Monoclinic SrPtAs2O8 from first principles

This crystal was built from BaPtAs2O8 (C2/m; itself a constructed crystal) by replacing Ba by Sr.

Method
Our DFT code relaxed the cell in r2SCAN, with our DFT code's soft PAW datasets, plane waves to 500 eV, Gaussian smearing of 0.02 eV. That geometry also served for G0W0@r2SCAN (VASP). A copy was also relaxed with PBEsol (our DFT code).

Computing times, on virtual CPUs of a shared AMD EPYC server
Method | k-points | One run
r2SCAN (our DFT code) | 6×6×4 | 73 s on 1 CPU
PBEsol (our DFT code) | 6×6×4 | 42 s on 1 CPU
r2SCAN+D3(BJ)-ATM (our DFT code) | 6×6×4 | 47 s on 2 CPUs
LMBJ (VASP) | 6×6×4 | not given
TPSSh (VASP) | 4×4×2 | not given
HSE06 (our DFT code) | 4×4×2 | 56 s on 1 CPU
G0W0@r2SCAN (VASP) | 4×4×2 | not given
QSGW (VASP) | 2×2×1 | not given
G0W0+BSE (VASP) | 7×7×4 | not given
One run is the wall time to compute the 12-atom cell from scratch, at fixed geometry with those k-points, plus any analysis of its bands, orbitals and charges, which differs between methods. The time of a method with +BSE in its name includes its semilocal bands and screening, but not the run whose gap it borrows.

The G0W0@r2SCAN gap is rough, as its basis and k-mesh aren't fully converged. Spin-orbit coupling is left out of the properties listed below, though the crystal holds Pt.

Structure
The crystal is monoclinic (C2/m). Its primitive cell in extended XYZ format, in Å:
12
Lattice="4.0229 -2.7173 0.0029 4.0229 2.7173 0.0029 -0.4929 0 7.4984" pbc="T T T"
O 1.735 0 3.865
O 5.818 0 3.639
O 1.981 0 6.819
O 5.572 0 0.685
O 3.9 -1.39 2.249
O 3.653 1.39 5.255
O 3.653 -1.39 5.255
O 3.9 1.39 2.249
As 2.629 0 5.298
As 4.924 0 2.207
Sr 0 0 0
Pt -0.246 0 3.749

Stability
At 0 K, r2SCAN finds no imaginary vibration at the zone centre, though PBEsol finds a vibration that is very soft or unstable.

Properties
Property | r2SCAN | G0W0@r2SCAN | PBEsol
Band gap (eV) | 1.96 | 3.78 | 1.53
Formation energy (eV/atom) | −1.560 | n/a | −1.460
Volume per atom (Å³) | 13.66 | n/a | 13.61
Bulk modulus (GPa) | n/a | n/a | 64
Harmonic-mean hole mass (m_e) | 2.54 | n/a | 2.48
Mean electronic permittivity | 3.83 | n/a | 4.17

In r2SCAN the gap is indirect; the valence edge is mainly O p and Pt d; the conduction edge is mainly Pt d and O p. QSGW tends to overestimate gaps. The self-consistent QSGW in the program VASP gives a band gap of 4.80 eV. Excitons were added by the Bethe-Salpeter equation (G0W0+BSE, in VASP), on r2SCAN bands moved rigidly to the gap of G0W0@r2SCAN. In tests, such excitons' binding energies lay 10 to 90% above those of published calculations. The ions are held still. In a polar crystal their screening weakens the real binding, at times severalfold if it is well under 1 eV. In G0W0+BSE, the lowest direct exciton's binding energy is 1.74 eV. The binding energy counts from the smallest direct gap, and that exciton is dark or weak.